Relaxed surfaces of Ta2HfGe (P42/n)

Miller indices refer to the conventional cell with roughly a = 10.4 Å, c = 5.4 Å. A slab's termination, or an adsorbate's site, needn't be the most stable one. Unless it was free, the lattice is the bulk crystal's, which may come from another functional.

A (001) slab (16 Ge, 16 Hf and 32 Ta atoms), relaxed in r2SCAN+rVV10 with the first 26 atoms held:
64
Lattice="10.4022 0 0 0 10.4022 0 0 0 24.7458" pbc="T T F"
Ta 4.506 5.594 10.313
Ta 0.695 10.009 10.313
Ta 5.594 0.695 10.469
Ta 10.009 4.506 10.469
Ta 8.677 1.553 10.626
Ta 6.926 3.648 10.626
Ge 2.977 0.445 11.505
Ge 2.224 4.756 11.505
Hf 6.246 7.553 11.54
Hf 9.357 8.05 11.54
Hf 1.045 2.352 11.899
Hf 4.156 2.849 11.899
Ge 8.178 5.646 11.933
Ge 7.425 9.957 11.933
Ta 3.476 6.754 12.813
Ta 1.725 8.849 12.813
Ta 0.393 5.896 12.969
Ta 4.808 9.707 12.969
Ta 9.707 0.393 13.126
Ta 5.896 4.808 13.126
Ta 6.754 1.725 13.282
Ta 8.849 3.476 13.282
Hf 2.849 1.045 14.196
Hf 2.352 4.156 14.196
Ge 5.646 7.425 14.162
Ge 9.957 8.178 14.162
Ta 9.584 0.501 7.964
Ta 6.019 4.7 7.964
Ta 0.405 5.904 7.98
Ta 3.242 6.698 7.998
Ta 1.959 8.906 7.998
Ta 4.796 9.7 7.98
Ta 6.957 1.61 8.194
Ta 8.646 3.591 8.194
Ge 5.765 7.327 8.499
Ge 9.838 8.276 8.499
Hf 2.816 1.034 8.891
Hf 2.385 4.167 8.891
Ge 0.453 2.307 9.202
Ge 4.748 2.894 9.202
Hf 8.099 6.223 9.239
Hf 7.504 9.38 9.239
Ta 1.453 6.964 10.255
Ta 3.748 8.64 10.255
Ge 0.456 2.261 14.583
Ge 4.745 2.941 14.583
Hf 8.058 6.253 14.574
Hf 7.545 9.35 14.574
Ta 1.619 6.865 15.274
Ta 3.582 8.739 15.274
Ta 4.422 5.608 15.62
Ta 0.779 9.995 15.62
Ta 8.65 1.512 15.746
Ta 6.953 3.689 15.746
Ta 5.672 0.72 15.891
Ta 9.931 4.481 15.891
Hf 6.208 7.657 16.833
Hf 9.395 7.946 16.833
Ge 3.076 0.398 16.908
Ge 2.125 4.803 16.908
Hf 1.09 2.264 17.119
Hf 4.111 2.937 17.119
Ge 8.026 5.646 17.317
Ge 7.578 9.957 17.317

A (110) slab (16 Ge, 16 Hf and 32 Ta atoms), relaxed in r2SCAN+rVV10:
64
Lattice="5.3126 0 0 0 14.7109 0 0 0 28.1719" pbc="T T F"
Ge 0.275 5.535 7.811
Hf 2.896 5.964 7.81
Ge 5.038 12.89 7.811
Hf 2.417 13.32 7.81
Ta 4.129 3.401 7.956
Ta 1.184 10.756 7.956
Hf 0.107 0.871 8.1
Hf 5.206 8.226 8.1
Ge 2.752 1.225 8.345
Ge 2.561 8.58 8.345
Ta 1.522 3.529 9.097
Ta 3.791 10.885 9.097
Ta 1.473 6.588 10.168
Ta 3.84 13.943 10.168
Ta 4.288 5.023 10.306
Ta 1.025 12.378 10.306
Ta 4.131 2.251 10.532
Ta 1.182 9.607 10.532
Ta 1.382 0.752 10.615
Ta 3.93 8.107 10.615
Ta 1.543 3.805 11.812
Ta 3.769 11.16 11.812
Ge 2.893 6.089 12.29
Ge 2.419 13.444 12.29
Ge 0.188 1.782 12.829
Hf 0.205 6.439 12.786
Ge 5.124 9.137 12.829
Hf 5.107 13.795 12.786
Hf 2.806 1.264 13.166
Hf 2.507 8.62 13.166
Ta 4.061 3.887 13.331
Ta 1.251 11.243 13.331
Ta 1.251 3.468 14.841
Ta 4.061 10.824 14.841
Hf 2.507 6.091 15.006
Hf 2.806 13.446 15.006
Ge 5.124 5.574 15.343
Ge 0.188 12.929 15.343
Hf 5.107 0.916 15.386
Hf 0.205 8.272 15.386
Ge 2.419 1.266 15.882
Ge 2.893 8.622 15.882
Ta 3.769 3.551 16.36
Ta 1.543 10.906 16.36
Ta 1.182 5.104 17.64
Ta 3.93 6.604 17.557
Ta 4.131 12.46 17.64
Ta 1.382 13.959 17.557
Ta 1.025 2.333 17.866
Ta 4.288 9.688 17.866
Ta 3.84 0.768 18.004
Ta 1.473 8.123 18.004
Ta 3.791 3.826 19.075
Ta 1.522 11.182 19.075
Ge 2.561 6.131 19.827
Ge 2.752 13.486 19.827
Hf 5.206 6.485 20.072
Hf 0.107 13.84 20.072
Ta 1.184 3.955 20.216
Ta 4.129 11.31 20.216
Hf 2.417 1.391 20.362
Ge 5.038 1.821 20.361
Hf 2.896 8.746 20.362
Ge 0.275 9.176 20.361

A (111) slab (24 Ge, 24 Hf and 48 Ta atoms), relaxed in r2SCAN+rVV10:
96
Lattice="11.6803 0 0 2.4164 11.4276 0 0 0 27.7398" pbc="T T F"
Ge 11.311 1.944 7.786
Ta 11.003 4.631 7.992
Ge 3.701 4.71 8.11
Hf 8.35 5.702 8.083
Ge 6.501 7.692 8.154
Hf 3.72 11.079 8.235
Ta 3.802 7.402 8.424
Ta 2.155 2.578 8.453
Ge 10.696 10.214 8.492
Ta 10.513 7.41 8.648
Ta 4.066 0.47 8.919
Ta 9.123 2.925 8.948
Hf 13.13 8.915 8.905
Ta 8.11 9.689 8.899
Hf 5.788 3.085 9.045
Ta 1.406 5.665 9.282
Hf 10.22 0.392 9.811
Ta 5.338 9.237 9.992
Ta 7.12 0.697 10.096
Hf 5.441 6.02 10.147
Ta 11.799 3.097 10.408
Ge 7.707 4.618 10.43
Ta 7.999 7.484 10.566
Ta 10.239 5.378 10.678
Ta 2.181 0.781 10.834
Hf 3.249 3.762 10.806
Ge 2.923 10.233 10.782
Ge 11.993 7.448 10.87
Ta 3.117 7.54 11.132
Hf 10.1 9.393 11.104
Ge 4.831 1.556 11.173
Ta 7.162 10.392 11.676
Ta 8.95 2.665 11.829
Ge 8.93 0.077 12.206
Hf 5.986 3.663 12.296
Ta 1.281 5.486 12.301
Ta 11.497 0.83 12.594
Ge 1.499 2.821 12.646
Ge 4.116 5.632 12.594
Hf 12.879 9.276 12.608
Ta 8.071 5.59 12.874
Ta 5.818 7.711 12.92
Ge 8.348 8.396 13.007
Ta 6.649 0.916 13.143
Ta 4.244 9.945 13.072
Hf 10.651 7.023 13.241
Ta 10.802 3.843 13.445
Hf 3.482 1.148 13.494
Hf 10.213 9.954 14.245
Ta 2.894 7.259 14.295
Hf 3.044 4.079 14.498
Ta 7.046 10.186 14.597
Ta 9.451 1.157 14.667
Ge 5.347 2.707 14.733
Ta 7.877 3.391 14.82
Ta 5.624 5.512 14.866
Hf 0.816 1.826 15.132
Ge 9.579 5.47 15.146
Ge 12.196 8.281 15.093
Ta 2.198 10.272 15.146
Ta 12.414 5.617 15.439
Hf 7.709 7.439 15.443
Ge 4.765 11.025 15.534
Ta 4.745 8.437 15.91
Ta 6.533 0.71 16.064
Hf 3.595 1.709 16.636
Ta 10.578 3.562 16.608
Ge 8.864 9.546 16.567
Ge 1.703 3.654 16.87
Hf 10.446 7.34 16.934
Ta 11.514 10.321 16.906
Ge 10.772 0.869 16.958
Ta 3.456 5.724 17.061
Ta 5.696 3.618 17.173
Ge 5.988 6.484 17.31
Ta 1.896 8.005 17.332
Hf 8.254 5.082 17.593
Ta 6.575 10.405 17.643
Ta 8.357 1.865 17.748
Hf 3.475 10.71 17.929
Ta 12.289 5.437 18.458
Hf 7.907 8.017 18.695
Ta 5.586 1.413 18.841
Hf 0.565 2.187 18.835
Ta 4.572 8.177 18.792
Ta 9.629 10.632 18.821
Ta 3.182 3.692 19.092
Ge 2.999 0.888 19.248
Ta 9.893 3.7 19.315
Ta 11.54 8.524 19.287
Hf 9.975 0.023 19.504
Ge 7.194 3.41 19.586
Ge 9.994 6.392 19.63
Hf 5.345 5.4 19.656
Ta 2.692 6.471 19.748
Ge 2.384 9.158 19.954

A (211) slab (24 Ge, 24 Hf and 48 Ta atoms), relaxed in r2SCAN+rVV10:
96
Lattice="11.6803 0 0 -4.8328 14.0622 0 0 0 26.0236" pbc="T T F"
Ge 4.082 11.878 7.392
Hf 2.562 9.692 7.972
Ta -3.914 12.694 7.964
Ge 10.581 2.359 8.439
Hf -0.571 11.662 8.379
Ta 6.204 10.739 8.474
Ta 2.056 6.94 8.741
Ge -0.504 6.133 8.792
Ge 7.417 8.421 8.812
Ta 5.181 13.808 8.888
Hf 2.23 13.106 8.963
Hf 4.402 0.732 9.096
Ta 1.049 1.016 9.078
Ta 4.658 8.159 9.091
Ta 0.005 8.665 9.188
Ta 8.148 1.744 9.323
Ge 2.974 2.916 9.834
Hf 9.217 4.307 9.778
Hf 6.57 6.058 9.921
Ta -2.706 10.44 9.865
Ta 0.531 3.959 9.958
Ge -2.299 13.045 10.007
Ta 5.689 3.363 10.12
Ge 1.352 10.762 10.09
Ta 4.105 11.1 10.178
Ta 3.46 5.542 10.51
Hf -2.289 7.395 10.501
Ta 6.837 12.722 10.752
Ge 6.371 0.809 10.963
Ta 2.556 8.601 11.036
Ta 10.602 1.742 11.138
Hf 6.434 9.606 11.195
Hf -0.042 12.715 11.344
Ta 0.663 6.599 11.393
Ge 4.937 7.4 11.643
Ta 3.921 13.866 11.699
Hf 1.863 0.869 11.844
Ta -0.367 9.604 11.869
Ta 7.747 2.797 12.117
Ge 8.196 5.526 12.073
Hf 4.579 2.09 12.443
Ge -2.905 9.198 12.445
Hf 1.974 3.936 12.512
Ta -1.194 4.342 12.496
Ta 2.304 11.328 12.468
Ge 5.124 11.648 12.514
Ta -2.612 11.794 12.527
Ta 5.631 4.856 12.607
Ta 3.232 6.551 13.417
Ta -1.624 7.065 13.527
Hf 6.888 7.472 13.511
Ta 6.641 13.676 13.497
Ge -1.095 13.822 13.51
Ta 6.558 0.08 13.556
Ge 0.087 2.21 13.579
Hf 4.283 9.318 13.58
Ta 1.115 8.611 13.906
Ge 0.666 5.882 13.951
Ta 9.229 1.804 14.155
Hf 7 10.538 14.179
Ta 0.109 11.604 14.325
Ge 3.925 4.007 14.38
Ta 8.199 4.809 14.63
Hf 4.072 12.755 14.679
Hf 2.428 1.801 14.828
Ta -1.74 9.665 14.886
Ta 6.307 2.806 14.988
Ge 2.491 10.599 15.06
Ta -2.807 12.747 15.272
Hf -0.529 4.013 15.522
Ta 5.402 5.866 15.513
Ta 4.758 0.308 15.845
Ge 7.51 0.645 15.934
Ta 3.174 8.045 15.904
Ge 6.328 12.425 16.016
Hf 2.292 5.35 16.103
Ta 8.331 7.449 16.066
Ta -0.112 0.968 16.158
Hf -0.354 7.101 16.246
Ge 5.888 8.492 16.189
Ta 0.715 9.663 16.701
Ta 8.857 2.742 16.836
Ta 4.205 3.248 16.933
Ta 7.813 10.392 16.946
Hf 4.461 10.675 16.928
Ta -1.151 11.661 17.135
Hf 1.8 12.364 17.061
Ge 1.446 2.987 17.212
Ge 9.367 5.275 17.232
Ta 6.806 4.467 17.283
Ta 2.658 0.669 17.549
Ge -1.719 9.049 17.585
Hf 4.601 13.808 17.645
Hf 6.301 1.715 18.051
Ta -3.736 12.776 18.059
Ge -0.052 13.592 18.632

A (121) slab (24 Ge, 24 Hf and 48 Ta atoms), relaxed in r2SCAN+rVV10:
96
Lattice="11.6803 0 0 4.8328 14.0622 0 0 0 25.6322" pbc="T T F"
Hf 11.461 7.739 7.556
Ge 13.275 5.704 7.715
Hf 9.609 13.238 7.896
Ge 7.251 9.369 8.042
Ta 0.317 0.409 8.379
Ta 10.776 4.976 8.428
Ta 8.834 7.253 8.359
Ta 7.32 12.051 8.587
Ge 14.984 12.384 8.582
Ta 1.757 3.171 8.653
Ta 9.82 10.405 8.681
Ge 9.022 3.076 8.836
Hf 4.482 2.324 8.974
Ta 3.763 5.157 9.103
Hf 7.035 4.976 9.247
Hf 14.335 7.772 9.242
Ta 12 12.192 9.207
Ge 12.335 9.592 9.366
Hf 5.197 10.481 9.521
Ta 5.728 7.498 9.631
Ta 9.102 0.444 9.754
Ge 6.356 0.513 9.751
Ta 2.44 0.613 10.013
Ta 11.339 2.455 10.169
Ta 10.699 7.722 10.264
Ta 12.795 5.437 10.552
Ta 8.166 9.685 10.644
Ge 8.062 7.051 10.826
Ta 9.5 12.654 10.829
Hf 14.089 11.092 10.874
Hf 4.661 13.395 10.88
Ge 5.152 3.926 11.034
Hf 7.488 2.564 11.14
Hf 9.671 4.887 11.072
Ge 6.956 12.01 11.131
Ge 3.929 8.862 11.325
Ta 2.629 3.282 11.433
Ta 11.085 10.559 11.631
Ta 3.91 6.246 11.76
Ta 13.037 8.258 11.921
Ta 4.914 1.288 11.985
Ta 12.357 13.527 11.962
Ge 0.894 1.387 12.27
Ta 6.207 8.277 12.44
Hf 6.883 5.382 12.527
Ta 9.75 1.351 12.59
Ge 11.412 6.34 12.611
Hf 5.065 10.934 12.733
Hf 9.433 8.168 12.899
Ta 11.596 3.689 13.042
Ge 14.767 12.762 13.021
Hf 7.615 13.721 13.105
Ta 8.292 10.826 13.193
Ge 8.772 3.653 13.362
Ta 4.751 3.752 13.648
Ta 2.141 5.575 13.67
Ta 13.142 10.844 13.711
Ta 10.588 12.856 13.872
Ta 3.414 8.543 14.001
Ta 7.037 1.758 14.199
Ge 10.569 10.24 14.307
Hf 2.178 2.477 14.492
Ge 7.543 7.092 14.501
Hf 11.675 0.153 14.56
Ge 4.513 1.114 14.599
Hf 9.837 5.707 14.752
Ta 4.998 6.449 14.803
Hf 12.09 8.01 14.758
Ge 6.436 12.052 14.807
Ta 6.332 9.417 14.988
Ta 13.384 13.665 15.08
Ta 15.479 11.38 15.368
Ta 10.007 2.585 15.463
Ta 7.225 4.427 15.619
Ge 3.31 4.527 15.881
Ta 12.244 4.597 15.879
Ta 8.771 11.605 16.001
Hf 9.301 8.621 16.111
Ge 13.843 9.51 16.266
Hf 2.631 0.064 16.385
Ta 2.498 6.911 16.425
Hf 11.844 11.331 16.39
Ta 10.735 13.945 16.529
Hf 5.183 2.716 16.658
Ge 12.323 1.964 16.796
Ta 7.909 1.869 16.979
Ta 7.179 7.051 17.045
Ta 4.678 8.697 16.951
Ge 11.195 6.719 17.05
Ta 10.57 0.064 17.204
Ta 9.348 4.631 17.253
Ta 5.665 11.849 17.273
Ge 7.247 9.733 17.59
Hf 4.89 5.864 17.736
Ge 12.903 13.399 17.917
Hf 14.717 11.363 18.076

A (301) slab (32 Ge, 32 Hf and 64 Ta atoms), relaxed in r2SCAN+rVV10:
128
Lattice="10.4022 0 0 0 19.0321 0 0 0 27.2025" pbc="T T F"
Ge 5.521 14.806 7.473
Ge 2.453 11.117 8.178
Hf 7.949 13.764 8.252
Ta 4.764 12.51 8.359
Ta 9.867 3.212 8.538
Ge 0.372 7.205 8.547
Hf 9.454 17.198 8.48
Hf 7.613 0.938 8.6
Hf 6.267 17.063 8.707
Ge 2.942 4.256 8.821
Ta 8.881 9.175 8.849
Ta 8.498 5.968 8.912
Ta 3.639 18.678 8.933
Ta 3.502 15.635 8.993
Ge 7.209 3.535 9.094
Ta 9.919 11.827 9.148
Ta 4.627 2.291 9.26
Ge 10.118 0.626 9.456
Ta 5.366 5.365 9.548
Hf 4.328 9.649 9.543
Ta 0.21 14.77 9.528
Hf 2.81 6.835 9.79
Ta 7.008 11.262 9.754
Ta 6.798 7.987 9.969
Hf 1.137 9.531 9.961
Ta 1.799 2.115 10.076
Hf 2.398 12.959 10.132
Ta 0.673 4.886 10.23
Ge 8.119 15.658 10.192
Ta 5.904 14.19 10.283
Ta 1.529 17.889 10.319
Ge 5.739 0.161 10.412
Ta 9.719 7.39 11.048
Ge 4.777 11.937 10.993
Ta 4.537 16.978 11.146
Hf 8.16 18.289 11.109
Hf 9.291 2.663 11.196
Ge 2.152 15.5 11.233
Ta 8.799 13.344 11.323
Ta 3.616 4.185 11.494
Hf 7.531 5.302 11.464
Ta 8.663 10.11 11.554
Ge 0.46 11.572 11.633
Ta 3.533 0.9 11.743
Hf 6.262 2.444 11.67
Ge 3.004 8.724 11.794
Ta 4.806 6.849 12.002
Ta 9.963 16.222 11.989
Ta 5.589 9.693 12.248
Ta 0.393 0.347 12.333
Ge 7.44 7.85 12.474
Ge 9.984 4.998 12.622
Hf 4.155 14.161 12.561
Ta 6.965 15.669 12.624
Ta 1.763 6.492 12.752
Hf 2.868 11.219 12.765
Ta 6.72 12.404 12.822
Ta 1.562 3.222 12.995
Hf 1.015 13.879 13.014
Ge 8.174 1.058 13.089
Ta 5.902 18.631 13.149
Ta 0.718 9.242 13.205
Hf 2.34 17.365 13.199
Ge 5.622 4.596 13.301
Ge 4.781 16.412 13.902
Hf 8.063 3.643 14.004
Ta 9.684 11.766 13.998
Ge 2.228 0.918 14.114
Ta 4.5 2.377 14.054
Hf 9.387 7.13 14.188
Ta 8.84 17.786 14.208
Ta 3.682 8.604 14.38
Hf 7.534 9.789 14.438
Ta 8.639 14.516 14.451
Ta 3.437 5.339 14.579
Hf 6.247 6.847 14.641
Ge 0.419 16.01 14.581
Ge 2.962 13.158 14.729
Ta 10.009 1.629 14.87
Ta 4.813 11.316 14.955
Ta 0.439 4.786 15.214
Ta 5.596 14.159 15.2
Ge 7.398 12.284 15.409
Ta 6.87 1.076 15.46
Hf 4.141 18.564 15.533
Ge 9.942 9.436 15.569
Ta 1.739 10.898 15.648
Hf 2.871 15.706 15.739
Ta 6.786 16.823 15.709
Ta 1.603 7.664 15.879
Ge 8.251 5.508 15.969
Hf 1.112 18.345 16.007
Hf 2.243 2.719 16.093
Ta 5.865 4.03 16.057
Ge 5.626 9.071 16.209
Ta 0.683 13.618 16.154
Ge 4.663 1.815 16.79
Ta 8.873 3.119 16.884
Ta 4.498 6.818 16.92
Ge 2.283 5.35 17.011
Ta 9.73 16.122 16.973
Hf 8.004 8.049 17.07
Ta 8.604 18.893 17.126
Hf 9.265 11.477 17.241
Ta 3.604 13.021 17.234
Ta 3.394 9.746 17.448
Hf 7.593 14.173 17.413
Ge 0.284 1.35 17.747
Ta 10.192 6.238 17.675
Hf 6.074 11.36 17.659
Ta 5.036 15.643 17.654
Ta 5.776 18.717 17.943
Ta 0.483 9.181 18.054
Ge 3.193 17.474 18.108
Ta 6.9 5.373 18.209
Ta 6.763 2.33 18.269
Ta 1.905 15.04 18.291
Ta 1.521 11.833 18.353
Ge 7.461 16.752 18.381
Hf 4.135 3.945 18.496
Hf 2.789 1.038 18.603
Hf 0.948 3.81 18.722
Ge 10.031 13.804 18.656
Ta 0.535 17.796 18.664
Ta 5.638 8.499 18.844
Hf 2.453 7.244 18.951
Ge 7.949 9.891 19.025
Ge 4.881 6.202 19.73

A (101) slab (24 Ge, 24 Hf and 48 Ta atoms), relaxed in r2SCAN+rVV10:
96
Lattice="10.4022 0 0 0 11.6803 0 0 0 29.7284" pbc="T T F"
Ge 2.971 8.663 7.638
Ta 1.773 6.295 7.997
Ge 4.878 0.402 8.429
Hf 2.428 1.701 8.464
Ta 3.568 4.536 8.746
Ge 0.388 11.483 8.741
Ta 0.486 3.848 8.824
Ta 5.212 9.403 8.851
Hf 9.43 6.296 8.957
Hf 6.163 5.891 9.121
Ta 5.835 2.728 9.194
Ge 8.18 3.919 9.328
Ta 0.848 8.495 9.285
Hf 2.789 10.573 9.691
Ta 8.91 1.413 9.872
Ta 3.629 7.384 9.963
Hf 7.49 8.434 10.302
Ta 6.689 11.65 10.434
Ge 2.219 3.337 10.662
Ta 1.534 5.894 10.877
Ta 9.698 10.401 10.933
Hf 4.131 1.44 11.048
Hf 1.049 1.005 11.262
Ta 4.561 4.605 11.263
Ge 9.895 7.598 11.327
Ta 9.962 3.575 11.511
Ge 5.656 6.915 11.682
Ta 4.808 9.498 11.654
Ta 6.942 2.754 11.8
Hf 8.019 5.653 11.759
Ta 1.693 8.778 12.191
Ge 7.438 10.141 12.472
Ge 2.959 11.144 12.457
Ta 8.679 0.837 12.766
Hf 2.368 3.98 13.214
Ta 3.478 6.926 13.206
Ta 5.598 0.167 13.289
Ge 4.771 2.729 13.341
Ta 0.388 6.079 13.471
Ge 0.428 2.092 13.654
Hf 9.37 8.676 13.731
Ta 5.899 5.044 13.794
Hf 6.238 8.224 13.944
Ta 0.685 10.967 13.92
Ta 8.842 3.797 14.246
Ge 8.177 6.338 14.413
Hf 2.831 1.198 14.548
Ta 3.646 9.849 14.66
Ta 6.756 2.233 15.069
Hf 7.571 10.884 15.18
Ge 2.225 5.744 15.316
Ta 1.56 8.285 15.483
Ta 9.717 1.115 15.809
Hf 4.164 3.858 15.784
Ta 4.503 7.037 15.935
Hf 1.033 3.406 15.997
Ge 9.974 9.99 16.075
Ta 10.014 6.003 16.257
Ta 4.804 0.234 16.439
Ge 5.631 9.353 16.388
Ta 6.924 5.156 16.523
Hf 8.034 8.102 16.514
Ta 1.723 11.244 16.962
Ge 7.444 0.938 17.272
Ge 2.964 1.941 17.256
Ta 8.709 3.304 17.538
Ta 3.46 9.328 17.928
Ge 4.746 5.167 18.046
Hf 2.383 6.429 17.97
Ta 5.595 2.584 18.075
Ta 0.44 8.507 18.217
Ge 0.507 4.484 18.402
Ta 5.841 7.477 18.466
Hf 9.353 11.077 18.466
Hf 6.272 10.642 18.68
Ta 0.704 1.681 18.795
Ta 8.868 6.188 18.852
Ge 8.183 8.745 19.067
Ta 3.713 0.432 19.294
Hf 2.912 3.648 19.427
Ta 6.774 4.698 19.766
Ta 1.492 10.669 19.856
Hf 7.613 1.509 20.038
Ta 9.554 3.587 20.444
Ge 2.222 8.163 20.4
Ta 4.567 9.354 20.534
Hf 4.24 6.191 20.608
Hf 0.972 5.786 20.771
Ta 5.19 2.679 20.877
Ta 9.917 8.234 20.904
Ge 10.014 0.599 20.988
Ta 6.834 7.545 20.982
Ge 5.525 0 21.3
Hf 7.974 10.381 21.264
Ta 8.629 5.787 21.732
Ge 7.431 3.419 22.09

A (100) slab (8 Ge, 8 Hf and 16 Ta atoms), relaxed in r2SCAN+rVV10:
32
Lattice="5.3126 0 0 0 10.4022 0 0 0 24.6158" pbc="T T F"
Ge 2.895 8.586 7.368
Ta 1.216 3.836 7.827
Hf 0.193 8.336 8.036
Ta 3.773 0.75 8.081
Ta 3.713 3.491 8.927
Ta 1.266 1.5 9.072
Ge 5.189 5.712 9.051
Hf 2.564 6.295 9.123
Hf 2.475 9.362 10.016
Ge 5.079 9.968 10.099
Ta 1.132 3.757 10.663
Ta 3.763 1.722 10.927
Hf 0.149 7.473 11.11
Ta 3.918 4.838 11.549
Ge 2.843 7.332 11.735
Ta 1.235 0.744 11.971
Ta 4.078 9.658 12.645
Ge 2.47 3.07 12.881
Ta 1.394 5.564 13.066
Hf 5.163 2.929 13.505
Ta 1.55 8.68 13.689
Ta 4.181 6.646 13.953
Ge 0.234 0.434 14.516
Hf 2.838 1.04 14.6
Hf 2.749 4.107 15.493
Ta 4.047 8.903 15.544
Ge 0.124 4.69 15.565
Ta 1.599 6.912 15.689
Ta 1.539 9.652 16.535
Hf 5.12 2.066 16.58
Ta 4.096 6.567 16.788
Ge 2.417 1.817 17.248

A (130) slab (32 Ge, 32 Hf and 64 Ta atoms), relaxed in r2SCAN+rVV10:
128
Lattice="5.3126 0 0 0 32.8946 0 0 0 27.8514" pbc="T T F"
Ta 1.218 13.442 7.699
Ta 4.095 29.889 7.699
Hf 2.593 8.096 8.141
Hf 2.719 24.543 8.141
Ge 5.208 8.567 8.211
Ta 1.362 10.812 8.15
Ge 0.105 25.014 8.211
Ta 3.951 27.26 8.15
Ge 2.612 1.171 8.506
Ta 3.687 12.602 8.508
Ge 2.701 17.618 8.506
Ta 1.626 29.049 8.508
Ta 4.131 3.309 8.619
Ta 1.181 19.756 8.619
Hf 0.198 5.932 8.769
Hf 5.115 22.379 8.769
Ge 2.849 5.556 9.009
Ge 2.463 22.003 9.009
Hf 0.001 0.755 9.179
Hf 5.312 17.202 9.179
Ge 5.117 14.527 9.585
Ge 0.195 30.974 9.585
Ta 1.386 3.474 9.78
Ta 3.815 10.32 9.793
Hf 2.492 15.102 9.774
Ta 3.926 19.921 9.78
Ta 1.498 26.767 9.793
Hf 2.82 31.549 9.774
Ta 1.131 12.259 10.281
Ta 4.181 28.706 10.281
Ta 1.282 8.981 10.486
Ta 4.03 25.429 10.486
Ta 4.051 7.422 10.735
Ta 1.262 23.869 10.735
Ta 4.138 4.323 11.127
Ta 1.174 20.77 11.127
Hf 2.811 1.43 11.287
Hf 2.501 17.877 11.287
Ta 1.566 6.078 11.519
Ta 3.895 13.037 11.547
Ta 3.747 22.525 11.519
Ta 1.418 29.484 11.547
Ge 0.179 1.953 11.647
Ge 5.133 18.4 11.647
Hf 0.153 15.751 11.996
Hf 5.159 32.198 11.996
Ge 2.487 10.896 12.062
Ge 2.825 27.343 12.062
Ge 2.844 15.441 12.5
Ge 2.468 31.888 12.5
Hf 5.176 10.601 12.567
Hf 0.136 27.048 12.567
Ge 0.216 7.92 12.848
Ge 5.097 24.367 12.848
Ta 1.514 3.785 13.025
Ta 3.798 20.233 13.025
Ta 1.402 13.339 13.091
Ta 3.911 29.787 13.091
Hf 2.845 8.449 13.169
Hf 2.467 24.896 13.169
Ta 4.208 5.626 13.471
Ta 1.105 22.073 13.471
Ta 4.035 2.397 13.774
Ta 1.277 18.845 13.774
Ta 1.277 0.892 14.078
Ta 4.035 17.339 14.078
Ta 4.208 14.111 14.38
Ta 1.105 30.558 14.38
Hf 2.845 11.288 14.683
Hf 2.467 27.735 14.683
Ta 1.402 6.397 14.76
Ta 1.514 15.951 14.826
Ta 3.911 22.845 14.76
Ta 3.798 32.399 14.826
Ge 0.216 11.817 15.004
Ge 5.097 28.264 15.004
Hf 5.176 9.136 15.285
Hf 0.136 25.583 15.285
Ge 2.844 4.296 15.351
Ge 2.468 20.743 15.351
Ge 2.487 8.841 15.789
Ge 2.825 25.288 15.789
Hf 0.153 3.986 15.855
Hf 5.159 20.433 15.855
Ge 5.133 1.337 16.204
Ge 0.179 17.784 16.204
Ta 3.895 6.7 16.305
Ta 1.566 13.659 16.332
Ta 1.418 23.147 16.305
Ta 3.747 30.106 16.332
Hf 2.501 1.86 16.564
Hf 2.811 18.307 16.564
Ta 4.138 15.414 16.724
Ta 1.174 31.861 16.724
Ta 4.051 12.315 17.116
Ta 1.262 28.762 17.116
Ta 1.282 10.755 17.366
Ta 4.03 27.203 17.366
Ta 1.131 7.478 17.57
Ta 4.181 23.925 17.57
Hf 2.492 4.635 18.078
Ta 3.815 9.417 18.059
Ta 1.386 16.263 18.072
Hf 2.82 21.082 18.078
Ta 1.498 25.864 18.059
Ta 3.926 32.71 18.072
Ge 5.117 5.21 18.266
Ge 0.195 21.657 18.266
Hf 5.312 2.535 18.672
Hf 0.001 18.982 18.672
Ge 2.849 14.181 18.842
Ge 2.463 30.628 18.842
Hf 0.198 13.805 19.082
Hf 5.115 30.252 19.082
Ta 4.131 16.428 19.232
Ta 1.181 32.875 19.232
Ge 2.701 2.118 19.345
Ta 3.687 7.135 19.343
Ge 2.612 18.566 19.345
Ta 1.626 23.582 19.343
Ge 5.208 11.17 19.641
Ge 0.105 27.617 19.641
Ta 1.362 8.924 19.701
Hf 2.593 11.641 19.711
Ta 3.951 25.372 19.701
Hf 2.719 28.088 19.711
Ta 1.218 6.295 20.153
Ta 4.095 22.742 20.153
